Relaxed point defects in MgZnTeSe (R3m)

Each is one defect in a periodic cell, named by the atoms that it adds and removes. Nearby atoms may have rearranged, and its site needn't be the most stable one. Unless it was free, the lattice is the bulk crystal's, which may come from another functional.

Mg in place of one Se atom (Mg13Se11Te12Zn12, charge +3, atomic moments summing to 0.3 μB), relaxed in r2SCAN+rVV10:
48
Lattice="-8.5254 2.4611 -6.9391 -2.1314 -8.6138 -6.9391 -10.6568 1.2305 6.9391" pbc="T T T"
Zn -10.648 -3.583 -10.71
Te -12.829 -4.894 -9.792
Te -8.47 -4.896 -9.824
Mg -10.64 -6.144 -8.649
Mg -8.149 -4.705 -7.062
Mg -13.152 -4.722 -7.011
Mg -17.062 -4.932 -6.884
Mg -4.227 -4.917 -6.895
Mg -14.897 -1.22 -6.883
Mg -10.672 -1.215 -6.936
Mg -6.369 -1.202 -6.895
Mg -8.557 2.443 -6.922
Se -17.036 -2.454 -6.196
Se -10.666 1.222 -6.158
Se -14.958 -6.192 -6.129
Se -6.354 -6.183 -6.143
Se -12.774 -2.427 -6.116
Se -8.53 -2.41 -6.142
Zn -16.85 -2.341 -3.794
Zn -6.298 1.179 -3.773
Zn -14.946 -6.117 -3.686
Zn -6.549 -6.025 -3.736
Zn -8.483 -2.663 -3.736
Zn -12.837 -2.448 -3.671
Zn -4.23 -2.435 -3.745
Zn -14.936 1.181 -3.684
Zn -10.741 1.173 -3.745
Zn -10.673 -6.162 -3.075
Te -8.49 -7.431 -2.77
Te -14.924 -3.699 -2.754
Te -2.137 -3.667 -2.779
Te -10.674 -3.637 -2.772
Te -8.522 -0.057 -2.846
Te -12.809 -0.009 -2.757
Te -4.245 -0.011 -2.772
Te -6.334 -3.664 -2.742
Te -17.054 0.005 -2.749
Mg -8.536 -0.414 -0.067
Mg -12.822 -0.022 0.024
Mg -4.253 -0.021 0.006
Mg -10.669 -3.696 0.055
Se -12.781 -4.947 0.756
Se -14.936 -1.242 0.772
Se -10.71 -1.245 0.816
Se -6.356 -1.236 0.815
Se -17.07 2.478 0.754
Zn -10.635 -1.266 3.262
Te -10.721 1.195 4.147

Mg in place of one Se atom (Mg13Se11Te12Zn12, charge +1, atomic moments summing to 0.3 μB), loosely relaxed in r2SCAN+rVV10:
48
Lattice="-8.5254 2.4611 -6.9391 -2.1314 -8.6138 -6.9391 -10.6568 1.2305 6.9391" pbc="T T T"
Zn -10.68 -3.666 -10.693
Te -12.876 -4.883 -9.758
Te -8.541 -4.934 -9.711
Mg -10.735 -6.194 -8.543
Mg -17.002 -4.962 -6.924
Mg -21.276 -4.899 -6.932
Mg -4.305 -4.889 -6.911
Mg -6.389 -1.289 -6.911
Mg -10.644 -1.23 -6.926
Mg -8.852 -5.123 -6.686
Mg -12.558 -4.794 -6.699
Se -14.798 -6.081 -6.194
Se -6.475 -6.12 -6.226
Se -8.54 -2.558 -6.226
Se -17.11 -2.498 -6.178
Se -10.617 1.25 -6.199
Se -12.82 -2.334 -6.138
Zn -14.96 -6.121 -3.757
Zn -6.501 -6.086 -3.812
Zn -8.514 -2.585 -3.812
Zn -10.679 1.212 -3.769
Zn -6.389 1.2 -3.757
Zn -16.988 -2.428 -3.741
Zn -12.849 -2.407 -3.702
Zn -4.247 -2.445 -3.724
Zn -14.896 1.14 -3.699
Zn -10.691 -6.17 -3.33
Te -8.521 -7.432 -2.829
Te -14.938 -3.691 -2.778
Te -10.685 -3.66 -2.822
Te -6.391 -3.694 -2.803
Te -2.134 -3.689 -2.8
Te -8.535 -0.095 -2.812
Te -17.055 -0.017 -2.776
Te -4.264 0.008 -2.797
Te -12.76 0.008 -2.731
Mg -6.462 -3.733 -0.002
Mg -10.66 -3.622 0.022
Mg -4.253 0.008 0.016
Mg -12.704 0.047 0.069
Mg -8.291 0.144 0.242
Se -12.8 -4.885 0.736
Se -17.03 2.428 0.732
Se -6.298 -1.324 0.804
Se -14.864 -1.199 0.766
Se -10.528 -1.153 0.754
Zn -10.646 -1.274 3.195
Te -10.722 1.197 4.118

Mg in place of one Se atom (Mg13Se11Te12Zn12, charge -1, atomic moments summing to 0.3 μB), loosely relaxed in r2SCAN+rVV10:
48
Lattice="-8.5254 2.4611 -6.9391 -2.1314 -8.6138 -6.9391 -10.6568 1.2305 6.9391" pbc="T T T"
Zn -10.639 -3.706 -10.649
Te -12.754 -4.919 -9.593
Te -8.512 -4.922 -9.615
Mg -10.744 -6.202 -7.899
Mg -17.14 -4.906 -7.108
Mg -14.984 -1.271 -6.931
Mg -10.629 -1.223 -6.898
Mg -8.525 -4.928 -6.54
Mg -12.862 -4.77 -6.393
Se -15.083 -6.11 -6.191
Se -17.105 -2.495 -6.168
Se -10.588 1.267 -6.183
Se -6.285 -6.147 -6.096
Se -8.465 -2.376 -6.094
Se -12.82 -2.26 -6.098
Zn -11.019 -6.362 -5.329
Zn -14.926 -6.172 -3.728
Zn -17.012 -2.436 -3.705
Zn -4.241 -2.44 -3.683
Zn -6.4 1.249 -3.718
Zn -10.611 1.26 -3.722
Zn -6.444 -6.193 -3.618
Zn -8.58 -2.494 -3.616
Zn -12.688 -2.416 -3.629
Zn -14.836 1.296 -3.639
Te -8.695 -7.272 -2.966
Te -10.644 -3.891 -2.96
Te -14.894 -3.681 -2.799
Te -6.376 -3.69 -2.776
Te -2.124 -3.706 -2.77
Te -17.029 0.023 -2.799
Te -4.272 0.023 -2.764
Te -12.726 0.039 -2.726
Te -8.511 0.025 -2.658
Mg -10.683 -3.776 -0.165
Mg -14.866 -3.667 0.008
Mg -17.002 0.027 0.008
Mg -4.238 0.017 0.041
Mg -12.718 0.04 0.063
Mg -8.428 -0.14 0.54
Se -10.7 -1.391 0.747
Se -12.78 -4.974 0.764
Se -6.236 -1.361 0.835
Se -14.877 -1.209 0.79
Se -17.095 2.489 0.756
Zn -10.678 -1.223 3.212
Te -10.548 1.293 3.887
Mg -10.642 1.24 6.737

Mg in place of one Se atom (Mg13Se11Te12Zn12, charge -3, atomic moments summing to 0.4 μB), loosely relaxed in r2SCAN+rVV10:
48
Lattice="-8.5254 2.4611 -6.9391 -2.1314 -8.6138 -6.9391 -10.6568 1.2305 6.9391" pbc="T T T"
Zn -10.659 -3.748 -10.612
Te -8.445 -4.881 -9.682
Te -12.835 -4.91 -9.635
Mg -10.65 -6.148 -7.993
Mg -17.109 -4.895 -7.089
Mg -10.666 -1.302 -6.864
Mg -8.508 -4.911 -6.573
Mg -12.762 -5.033 -6.379
Se -6.215 -6.119 -6.199
Se -17.035 -2.454 -6.241
Se -8.408 -2.323 -6.195
Se -15.115 -6.143 -6.105
Se -12.836 -2.416 -6.127
Se -10.709 1.201 -6.139
Zn -10.56 -6.106 -5.489
Zn -16.994 -2.429 -3.787
Zn -6.452 -6.216 -3.739
Zn -12.69 -2.458 -3.662
Zn -8.597 -2.484 -3.734
Zn -4.262 -2.465 -3.66
Zn -10.642 1.246 -3.672
Zn -14.862 1.322 -3.668
Zn -6.443 1.252 -3.676
Zn -14.917 -6.224 -3.635
Te -8.677 -7.276 -2.92
Te -10.638 -3.866 -2.917
Te -14.895 -3.688 -2.801
Te -6.406 -3.708 -2.818
Te -17.029 0.026 -2.803
Te -2.161 -3.74 -2.73
Te -12.776 0.006 -2.737
Te -8.547 -0.045 -2.699
Te -4.311 -0.002 -2.734
Mg -10.66 -3.754 -0.147
Mg -0.09 -0.05 -0.089
Mg -14.793 -3.655 0.002
Mg -6.376 -3.684 -0.019
Mg -16.956 0.088 -0.001
Mg -4.329 0.029 0.072
Mg -12.7 0.052 0.063
Mg -8.61 0.072 0.555
Se -12.746 -4.993 0.794
Se -10.75 -1.405 0.838
Se -6.377 -1.297 0.808
Se -14.864 -1.2 0.803
Se -17.093 2.53 0.789
Zn -10.722 -1.196 3.312
Te -10.596 1.263 4.1

Mg in place of one Te atom (Mg13Se12Te11Zn12, charge +2), loosely relaxed in r2SCAN+rVV10:
48
Lattice="-8.5254 2.4611 -6.9391 -2.1314 -8.6138 -6.9391 -10.6568 1.2305 6.9391" pbc="T T T"
Zn -10.864 -3.567 -10.614
Te -12.796 -4.967 -9.722
Mg -16.963 -4.938 -7.037
Mg -12.781 -4.921 -6.912
Mg -10.707 -1.251 -6.905
Mg -8.472 -4.891 -6.732
Se -14.905 -6.158 -6.176
Se -6.351 -6.164 -6.202
Se -10.615 -6.13 -6.234
Se -12.835 -2.473 -6.177
Se -8.514 -2.417 -6.2
Se -10.678 1.217 -6.195
Se -17.122 -2.503 -6.119
Mg -19.189 -3.696 -4.492
Zn -10.632 -6.131 -3.759
Zn -10.699 1.22 -3.761
Zn -14.915 -6.156 -3.737
Zn -6.378 -6.149 -3.728
Zn -4.285 -2.48 -3.697
Zn -12.802 -2.441 -3.731
Zn -8.52 -2.446 -3.727
Zn -6.385 0.964 -3.685
Zn -14.914 1.211 -3.733
Zn -16.934 -2.392 -3.6
Te -8.524 -7.393 -2.86
Te -10.665 -3.677 -2.854
Te -14.907 -3.723 -2.758
Te -6.418 -3.705 -2.803
Te -2.122 -3.656 -2.763
Te -17.075 0.031 -2.757
Te -12.803 -0.006 -2.799
Te -8.581 0.022 -2.788
Te -4.22 -0.013 -2.761
Mg -10.625 -3.605 -0.095
Mg -0.075 -0.041 -0.095
Mg -14.889 -3.67 0.036
Mg -6.42 -3.708 -0.007
Mg -17.016 0.016 0.034
Mg -12.781 0.004 -0.001
Mg -8.52 0.004 0.027
Mg -4.303 -0.032 0.036
Se -12.683 -4.965 0.801
Se -6.426 -1.266 0.762
Se -14.904 -1.222 0.794
Se -10.655 -1.213 0.764
Se -17.039 2.574 0.799
Zn -10.663 -1.219 3.205
Te -10.637 1.243 4.086

Mg in place of one Te atom (Mg13Se12Te11Zn12, charge +4), relaxed in r2SCAN+rVV10:
48
Lattice="-8.5254 2.4611 -6.9391 -2.1314 -8.6138 -6.9391 -10.6568 1.2305 6.9391" pbc="T T T"
Zn -11.254 -3.375 -10.727
Te -12.806 -5.035 -9.685
Mg -16.88 -4.991 -7.077
Mg -12.753 -4.912 -6.88
Mg -4.322 -4.825 -6.938
Mg -10.731 -1.3 -6.868
Mg -6.344 -1.318 -6.939
Se -14.868 -6.174 -6.185
Se -6.309 -6.184 -6.15
Se -10.622 -6.135 -6.203
Mg -8.459 -4.887 -6.152
Se -8.51 -2.375 -6.156
Se -10.746 1.174 -6.21
Se -17.14 -2.508 -6.065
Se -12.857 -2.488 -6.14
Mg -19.18 -3.677 -5.159
Zn -14.922 -6.197 -3.78
Zn -10.696 -6.17 -3.755
Zn -6.422 0.564 -3.783
Zn -10.73 1.18 -3.806
Zn -6.348 -6.18 -3.682
Zn -12.75 -2.443 -3.7
Zn -8.516 -2.406 -3.689
Zn -16.437 -2.104 -3.717
Zn -14.881 1.248 -3.701
Zn -4.263 -2.473 -3.649
Te -8.54 -7.357 -2.863
Te -10.631 -3.709 -2.861
Te -6.411 -3.708 -2.815
Te -12.808 -0.018 -2.792
Te -14.843 -3.784 -2.748
Te -2.095 -3.659 -2.73
Te -8.633 0.032 -2.743
Te -4.215 0.007 -2.735
Te -17.092 0.119 -2.75
Mg -6.331 -3.653 -0.059
Mg -10.633 -3.502 -0.144
Mg -0.186 -0.105 -0.115
Mg -12.781 0.009 -0.02
Mg -8.501 0.022 0.062
Mg -4.352 -0.031 0.07
Se -12.687 -4.978 0.818
Se -6.448 -1.273 0.8
Se -14.881 -1.201 0.834
Se -10.655 -1.171 0.752
Se -17.053 2.59 0.825
Zn -10.7 -1.204 3.157
Te -10.67 1.223 4.104

Mg in place of one Te atom (Mg13Se12Te11Zn12, charge -2), relaxed in r2SCAN+rVV10:
48
Lattice="-8.5254 2.4611 -6.9391 -2.1314 -8.6138 -6.9391 -10.6568 1.2305 6.9391" pbc="T T T"
Mg -8.903 -5.133 -11.075
Te -12.822 -4.876 -9.803
Zn -8.411 -7.068 -9.272
Zn -10.322 -3.744 -9.262
Mg -8.671 -5.01 -7.572
Mg -17.075 -4.855 -6.999
Mg -12.813 -4.947 -7.01
Mg -10.588 -1.201 -6.965
Se -16.907 -2.376 -6.381
Se -6.427 -6.079 -6.307
Se -8.477 -2.528 -6.304
Se -10.692 -6.175 -6.22
Se -14.961 -6.141 -6.204
Se -12.743 -2.46 -6.235
Se -10.62 1.252 -6.159
Zn -6.417 -6.158 -3.854
Zn -8.535 -2.491 -3.851
Zn -10.673 -6.161 -3.783
Zn -17.381 -2.638 -3.792
Zn -12.836 -2.491 -3.761
Zn -4.26 -2.465 -3.834
Zn -14.968 1.2 -3.756
Zn -14.955 -6.096 -3.72
Zn -10.624 1.256 -3.68
Te -8.537 -7.396 -2.878
Te -10.671 -3.694 -2.874
Te -6.385 -3.696 -2.925
Te -8.511 -0.056 -2.868
Te -12.796 -0.009 -2.857
Te -14.99 -3.65 -2.806
Te -2.171 -3.613 -2.812
Te -17.057 -0.064 -2.803
Te -4.217 -0.074 -2.817
Mg -10.612 -3.744 -0.06
Mg -6.284 -3.627 -0.142
Mg -8.558 -0.011 -0.074
Mg -14.814 -3.77 0.029
Mg -12.773 0.01 -0.04
Mg -4.202 0.044 -0.029
Mg -17.067 0.132 0.032
Se -10.668 -1.27 0.73
Se -14.915 -1.227 0.66
Se -6.369 -1.192 0.71
Se -12.652 -5.009 0.87
Se -17.059 2.626 0.871
Zn -10.634 -1.279 3.213
Te -10.68 1.219 4.045
Mg -10.641 1.241 6.819

Mg in place of one Te atom (Mg13Se12Te11Zn12, charge -4), loosely relaxed in r2SCAN+rVV10:
48
Lattice="-8.5254 2.4611 -6.9391 -2.1314 -8.6138 -6.9391 -10.6568 1.2305 6.9391" pbc="T T T"
Te -12.709 -4.903 -9.775
Zn -8.52 -6.329 -9.458
Zn -9.747 -4.205 -9.495
Mg -17.037 -4.957 -7.155
Mg -8.461 -4.877 -7.169
Mg -10.616 -1.26 -7.052
Mg -12.77 -4.957 -7.027
Se -17.157 -2.535 -6.322
Se -14.943 -6.153 -6.226
Se -12.804 -2.463 -6.249
Se -10.712 1.21 -6.222
Se -10.665 -6.151 -6.14
Se -6.324 -6.133 -6.129
Se -8.486 -2.404 -6.128
Mg -19.197 -3.743 -4.844
Zn -12.811 -2.499 -3.767
Zn -14.968 1.241 -3.771
Zn -10.771 -6.213 -3.722
Zn -15.068 -6.084 -3.698
Zn -6.282 -6.13 -3.687
Zn -8.465 -2.376 -3.683
Zn -10.637 1.256 -3.698
Zn -4.027 -2.321 -3.611
Te -8.52 -7.344 -2.953
Te -2.098 -3.958 -2.875
Te -10.631 -3.701 -2.936
Te -14.97 -3.613 -2.879
Te -16.999 -0.096 -2.89
Te -12.804 -0.006 -2.861
Te -8.486 0.064 -2.851
Te -4.477 0.169 -2.882
Te -6.322 -3.647 -2.814
Zn -17.847 -2.929 -2.577
Mg -10.674 -3.673 -0.194
Mg -14.861 -3.714 -0.082
Mg -17.041 0.044 -0.092
Mg -8.551 0.042 -0.096
Mg -4.28 0.068 -0.12
Mg -6.473 -3.735 -0.034
Mg -12.808 -0.016 -0.045
Se -12.697 -5.004 0.614
Se -17.074 2.57 0.589
Se -10.665 -1.252 0.719
Se -14.918 -1.233 0.743
Se -6.409 -1.237 0.687
Zn -10.665 -1.399 3.251
Te -10.806 1.142 3.993
Mg -10.74 1.186 6.743

Mg in place of one Te atom (Mg13Se12Te11Zn12, charge +3, atomic moments summing to 0.3 μB), relaxed in r2SCAN+rVV10:
48
Lattice="-8.5254 2.4611 -6.9391 -2.1314 -8.6138 -6.9391 -10.6568 1.2305 6.9391" pbc="T T T"
Zn -11.067 -3.461 -10.699
Te -12.788 -5.008 -9.7
Mg -16.921 -4.966 -7.067
Mg -12.761 -4.915 -6.892
Mg -10.718 -1.276 -6.892
Mg -8.456 -4.883 -6.322
Se -14.885 -6.165 -6.188
Se -6.31 -6.18 -6.164
Se -10.621 -6.134 -6.197
Se -12.847 -2.478 -6.169
Se -8.507 -2.376 -6.162
Se -10.711 1.196 -6.21
Se -17.139 -2.511 -6.132
Mg -19.156 -3.672 -4.779
Zn -14.923 -6.18 -3.766
Zn -6.401 0.761 -3.763
Zn -10.718 1.192 -3.794
Zn -10.661 -6.159 -3.734
Zn -6.347 -6.167 -3.693
Zn -4.286 -2.474 -3.67
Zn -12.797 -2.442 -3.728
Zn -8.516 -2.409 -3.692
Zn -16.736 -2.273 -3.686
Zn -14.908 1.22 -3.727
Te -8.521 -7.385 -2.867
Te -10.657 -3.686 -2.867
Te -14.894 -3.756 -2.763
Te -6.42 -3.707 -2.802
Te -2.111 -3.653 -2.754
Te -12.811 -0.014 -2.801
Te -8.603 0.044 -2.76
Te -17.087 0.062 -2.756
Te -4.222 -0.001 -2.747
Mg -10.63 -3.555 -0.13
Mg -0.127 -0.071 -0.105
Mg -6.388 -3.688 -0.026
Mg -14.915 -3.636 0.017
Mg -17.002 -0.02 0.02
Mg -12.779 0.006 -0.012
Mg -8.507 0.017 0.049
Mg -4.329 -0.032 0.05
Se -12.668 -4.977 0.799
Se -6.436 -1.272 0.772
Se -14.891 -1.213 0.815
Se -10.652 -1.194 0.754
Se -17.043 2.596 0.798
Zn -10.674 -1.216 3.178
Te -10.66 1.23 4.094

Mg in place of one Te atom (Mg13Se12Te11Zn12, charge +1, atomic moments summing to 0.5 μB), relaxed in r2SCAN+rVV10:
48
Lattice="-8.5254 2.4611 -6.9391 -2.1314 -8.6138 -6.9391 -10.6568 1.2305 6.9391" pbc="T T T"
Zn -10.543 -3.686 -10.145
Te -12.84 -4.892 -9.772
Mg -8.594 -4.948 -7.625
Mg -17.041 -4.996 -7.009
Mg -12.81 -4.947 -6.969
Mg -10.683 -1.223 -6.895
Mg -4.246 -4.987 -6.797
Mg -6.436 -1.191 -6.801
Se -10.599 -6.119 -6.356
Se -6.506 -6.115 -6.338
Se -8.55 -2.566 -6.328
Se -14.933 -6.173 -6.175
Se -12.842 -2.482 -6.178
Se -10.649 1.24 -6.151
Se -17.173 -2.536 -6.012
Mg -19.186 -3.692 -4.401
Zn -10.592 -6.107 -3.883
Zn -6.438 -6.122 -3.867
Zn -8.526 -2.503 -3.857
Zn -14.926 -6.218 -3.729
Zn -4.321 -2.498 -3.723
Zn -12.783 -2.449 -3.728
Zn -14.912 1.233 -3.728
Zn -10.63 1.253 -3.7
Zn -16.628 -2.219 -3.609
Zn -6.325 1.309 -3.252
Te -8.529 -7.373 -2.863
Te -10.651 -3.691 -2.854
Te -6.453 -3.725 -2.818
Te -12.792 -0.001 -2.809
Te -8.53 -0.048 -2.833
Te -14.849 -3.78 -2.701
Te -2.174 -3.604 -2.744
Te -4.205 -0.081 -2.747
Te -17.09 0.101 -2.699
Mg -10.714 -3.647 -0.062
Mg -6.426 -3.711 -0.016
Mg -12.816 -0.019 -0.003
Mg -8.557 -0.006 -0.028
Mg -4.274 -0.02 0.042
Se -14.946 -1.251 0.768
Se -6.439 -1.267 0.762
Se -10.679 -1.232 0.769
Se -12.682 -4.988 0.949
Se -17.057 2.58 0.929
Zn -10.713 -1.206 3.217
Te -10.584 1.271 4.074
Mg -10.679 1.222 6.878

Mg in place of one Te atom (Mg13Se12Te11Zn12, charge -1, atomic moments summing to 0.5 μB), relaxed in r2SCAN+rVV10:
48
Lattice="-8.5254 2.4611 -6.9391 -2.1314 -8.6138 -6.9391 -10.6568 1.2305 6.9391" pbc="T T T"
Mg -8.844 -5.098 -11.138
Te -12.805 -4.851 -9.793
Zn -8.329 -7.107 -9.506
Zn -10.312 -3.651 -9.489
Mg -8.632 -4.988 -7.73
Mg -12.818 -4.95 -7.006
Mg -17.071 -4.91 -7.019
Mg -4.192 -5.023 -6.851
Mg -10.632 -1.189 -6.925
Mg -6.447 -1.116 -6.851
Se -10.632 -6.138 -6.325
Se -6.474 -6.103 -6.327
Se -8.522 -2.554 -6.328
Se -14.958 -6.155 -6.197
Se -12.791 -2.467 -6.222
Se -17.023 -2.445 -6.235
Se -10.608 1.259 -6.125
Zn -6.424 -6.169 -3.859
Zn -10.616 -6.122 -3.868
Zn -8.546 -2.483 -3.862
Zn -12.84 -2.465 -3.76
Zn -4.333 -2.502 -3.811
Zn -14.941 1.187 -3.765
Zn -14.926 -6.144 -3.728
Zn -17.164 -2.524 -3.68
Zn -10.583 1.271 -3.651
Te -8.544 -7.408 -2.889
Te -10.681 -3.685 -2.883
Te -6.445 -3.728 -2.882
Te -8.479 -0.055 -2.852
Te -14.957 -3.699 -2.766
Te -2.196 -3.538 -2.773
Te -4.161 -0.124 -2.78
Te -17.074 -0.021 -2.767
Te -12.781 -0.001 -2.841
Mg -12.771 -7.37 -0.117
Mg -10.655 -3.711 -0.079
Mg -6.37 -3.677 -0.081
Mg -8.566 -0.011 -0.066
Mg -12.804 -0.007 -0.025
Mg -4.213 0.003 0.009
Se -10.681 -1.259 0.741
Se -14.951 -1.248 0.688
Se -6.399 -1.228 0.715
Se -12.641 -5.007 0.912
Se -17.054 2.633 0.912
Zn -10.661 -1.242 3.212
Te -10.608 1.255 4.033

Mg in place of one Te atom (Mg13Se12Te11Zn12, charge -3, atomic moments summing to 0.4 μB), relaxed in r2SCAN+rVV10:
48
Lattice="-8.5254 2.4611 -6.9391 -2.1314 -8.6138 -6.9391 -10.6568 1.2305 6.9391" pbc="T T T"
Te -12.604 -4.877 -9.78
Zn -8.164 -6.161 -9.398
Zn -9.42 -3.984 -9.401
Mg -17.082 -4.931 -7.1
Mg -12.802 -4.957 -7.031
Mg -8.538 -4.931 -7.037
Mg -10.653 -1.268 -7.03
Se -14.974 -6.15 -6.239
Se -17.144 -2.516 -6.246
Se -12.832 -2.479 -6.221
Se -10.73 1.19 -6.186
Se -10.7 -6.177 -6.148
Se -6.361 -6.154 -6.12
Se -8.514 -2.432 -6.121
Mg -19.597 -3.93 -4.826
Zn -14.961 1.184 -3.753
Zn -10.683 -6.167 -3.721
Zn -6.242 -6.173 -3.662
Zn -15.041 -6.115 -3.731
Zn -12.861 -2.471 -3.747
Zn -8.474 -2.323 -3.662
Zn -10.595 1.268 -3.656
Zn -4.099 -2.359 -3.615
Zn -17.63 -2.8 -3.342
Te -8.5 -7.397 -2.917
Te -2.11 -3.901 -2.864
Te -10.663 -3.66 -2.917
Te -4.424 0.137 -2.867
Te -6.351 -3.668 -2.823
Te -15.01 -3.649 -2.825
Te -17.053 -0.1 -2.83
Te -12.784 0.002 -2.839
Te -8.399 0.136 -2.846
Mg -10.678 -3.713 -0.162
Mg -8.565 0.006 -0.094
Mg -4.292 0.029 -0.094
Mg -14.899 -3.723 -0.013
Mg -6.478 -3.738 -0.046
Mg -17.07 0.032 -0.016
Mg -12.819 -0.019 -0.026
Se -12.743 -5.057 0.56
Se -17.146 2.566 0.56
Se -10.682 -1.28 0.705
Se -6.43 -1.255 0.715
Se -14.934 -1.238 0.757
Zn -10.691 -1.365 3.217
Te -10.748 1.172 3.925
Mg -10.826 1.133 6.643

Zn in place of one Se atom (Mg12Se11Te12Zn13, charge +4), relaxed in r2SCAN+rVV10:
48
Lattice="-8.5254 2.4611 -6.9391 -2.1314 -8.6138 -6.9391 -10.6568 1.2305 6.9391" pbc="T T T"
Zn -10.659 -3.486 -10.693
Te -12.863 -4.864 -9.756
Te -8.452 -4.88 -9.832
Zn -10.648 -6.151 -9.615
Mg -7.944 -4.582 -7.165
Mg -13.338 -4.628 -7.05
Mg -4.205 -4.921 -6.86
Mg -10.678 -1.211 -6.902
Mg -6.359 -1.177 -6.862
Mg -8.573 2.433 -6.922
Mg -17.081 -4.938 -6.842
Mg -14.848 -1.19 -6.84
Se -17.005 -2.438 -6.218
Se -14.983 -6.204 -6.09
Se -6.348 -6.181 -6.14
Se -12.758 -2.434 -6.065
Se -8.526 -2.397 -6.145
Se -10.672 1.224 -6.127
Zn -6.635 -5.969 -3.769
Zn -8.49 -2.758 -3.777
Zn -16.761 -2.295 -3.844
Zn -14.92 -6.122 -3.656
Zn -4.238 -2.439 -3.739
Zn -10.809 1.136 -3.736
Zn -6.214 1.127 -3.75
Zn -12.852 -2.464 -3.623
Zn -14.951 1.177 -3.617
Zn -10.659 -6.153 -3.001
Te -8.507 -0.098 -2.817
Te -8.479 -7.431 -2.73
Te -14.943 -3.712 -2.719
Te -6.333 -3.653 -2.712
Te -10.674 -3.625 -2.732
Te -2.143 -3.625 -2.734
Te -17.075 -0.011 -2.716
Te -12.828 -0.026 -2.709
Te -4.203 -0.034 -2.732
Mg -8.545 -0.629 -0.108
Mg -4.258 -0.022 0.036
Mg -10.683 -3.714 0.094
Mg -12.832 -0.029 0.064
Se -12.783 -4.97 0.794
Se -10.732 -1.266 0.849
Se -14.95 -1.249 0.791
Se -17.089 2.49 0.796
Se -6.352 -1.219 0.879
Zn -10.632 -1.262 3.285
Te -10.701 1.196 4.162

Zn in place of one Se atom (Mg12Se11Te12Zn13, charge -2), loosely relaxed in r2SCAN+rVV10:
48
Lattice="-8.5254 2.4611 -6.9391 -2.1314 -8.6138 -6.9391 -10.6568 1.2305 6.9391" pbc="T T T"
Zn -10.712 -3.749 -10.604
Te -8.447 -4.859 -9.858
Te -12.805 -4.923 -9.555
Mg -17.049 -4.91 -7.119
Mg -8.322 -4.666 -7.061
Mg -14.853 -1.287 -6.982
Mg -10.644 -1.158 -6.871
Mg -8.556 2.453 -6.871
Zn -10.168 -6.247 -6.614
Mg -12.524 -4.883 -6.571
Se -17.013 -2.459 -6.279
Se -14.947 -6.083 -6.19
Se -6.265 -6.052 -6.138
Se -12.75 -2.367 -6.104
Se -8.443 -2.261 -6.129
Se -10.697 1.302 -6.071
Zn -11.481 -6.626 -4.706
Zn -16.982 -2.428 -3.834
Zn -14.993 -6.158 -3.734
Zn -6.427 -6.21 -3.651
Zn -4.296 -2.443 -3.672
Zn -6.476 1.229 -3.653
Zn -14.851 1.299 -3.653
Zn -12.687 -2.463 -3.636
Zn -8.614 -2.429 -3.635
Zn -10.654 1.257 -3.596
Te -8.723 -7.283 -2.975
Te -10.651 -3.901 -2.922
Te -14.905 -3.68 -2.815
Te -6.424 -3.694 -2.815
Te -17.039 0.012 -2.821
Te -4.327 0.022 -2.757
Te -2.211 -3.749 -2.738
Te -12.785 -0.009 -2.709
Te -8.566 0.007 -2.624
Mg -10.654 -3.761 -0.153
Mg -14.83 -3.64 -0.006
Mg -16.984 0.1 -0.012
Mg -12.736 0.062 0.071
Mg -4.318 0.11 0.056
Mg -8.463 -0.158 0.412
Se -12.767 -4.932 0.794
Se -10.734 -1.379 0.795
Se -6.247 -1.384 0.829
Se -14.888 -1.177 0.794
Se -17.033 2.528 0.792
Zn -10.744 -1.322 3.257
Te -10.837 1.117 4.227

Zn in place of one Se atom (Mg12Se11Te12Zn13, charge -4), loosely relaxed in r2SCAN+rVV10:
48
Lattice="-8.5254 2.4611 -6.9391 -2.1314 -8.6138 -6.9391 -10.6568 1.2305 6.9391" pbc="T T T"
Zn -10.675 -3.785 -10.565
Te -12.884 -4.892 -9.682
Te -8.442 -4.879 -9.71
Zn -10.674 -6.164 -7.65
Mg -17.086 -4.905 -7.036
Mg -10.666 -1.302 -6.882
Mg -8.637 -4.984 -6.68
Mg -12.7 -5.071 -6.564
Se -6.287 -6.1 -6.276
Se -17.004 -2.434 -6.258
Se -8.427 -2.392 -6.271
Se -15.07 -6.138 -6.085
Se -12.819 -2.447 -6.139
Se -10.714 1.198 -6.136
Zn -10.604 -6.129 -5.242
Zn -6.434 -6.23 -3.81
Zn -17.042 -2.454 -3.804
Zn -8.603 -2.455 -3.804
Zn -12.669 -2.473 -3.67
Zn -4.265 -2.469 -3.668
Zn -14.872 1.342 -3.669
Zn -14.888 -6.208 -3.618
Zn -10.603 1.257 -3.64
Zn -6.476 1.257 -3.622
Te -8.633 -7.285 -2.846
Te -10.622 -3.825 -2.85
Te -14.892 -3.667 -2.809
Te -6.413 -3.71 -2.85
Te -17.012 0.016 -2.806
Te -12.777 0.006 -2.756
Te -2.148 -3.729 -2.749
Te -8.547 -0.097 -2.738
Te -4.298 -0.002 -2.747
Mg -10.657 -3.73 -0.1
Mg -0.081 -0.046 -0.051
Mg -14.821 -3.663 -0.005
Mg -6.341 -3.661 -0.042
Mg -16.976 0.07 -0.006
Mg -12.684 0.062 0.043
Mg -4.33 0.03 0.056
Mg -8.614 0.147 0.375
Se -12.761 -4.977 0.81
Se -6.398 -1.264 0.801
Se -14.858 -1.196 0.786
Se -17.087 2.511 0.811
Se -10.724 -1.368 0.852
Zn -10.685 -1.176 3.322
Te -10.575 1.276 4.137
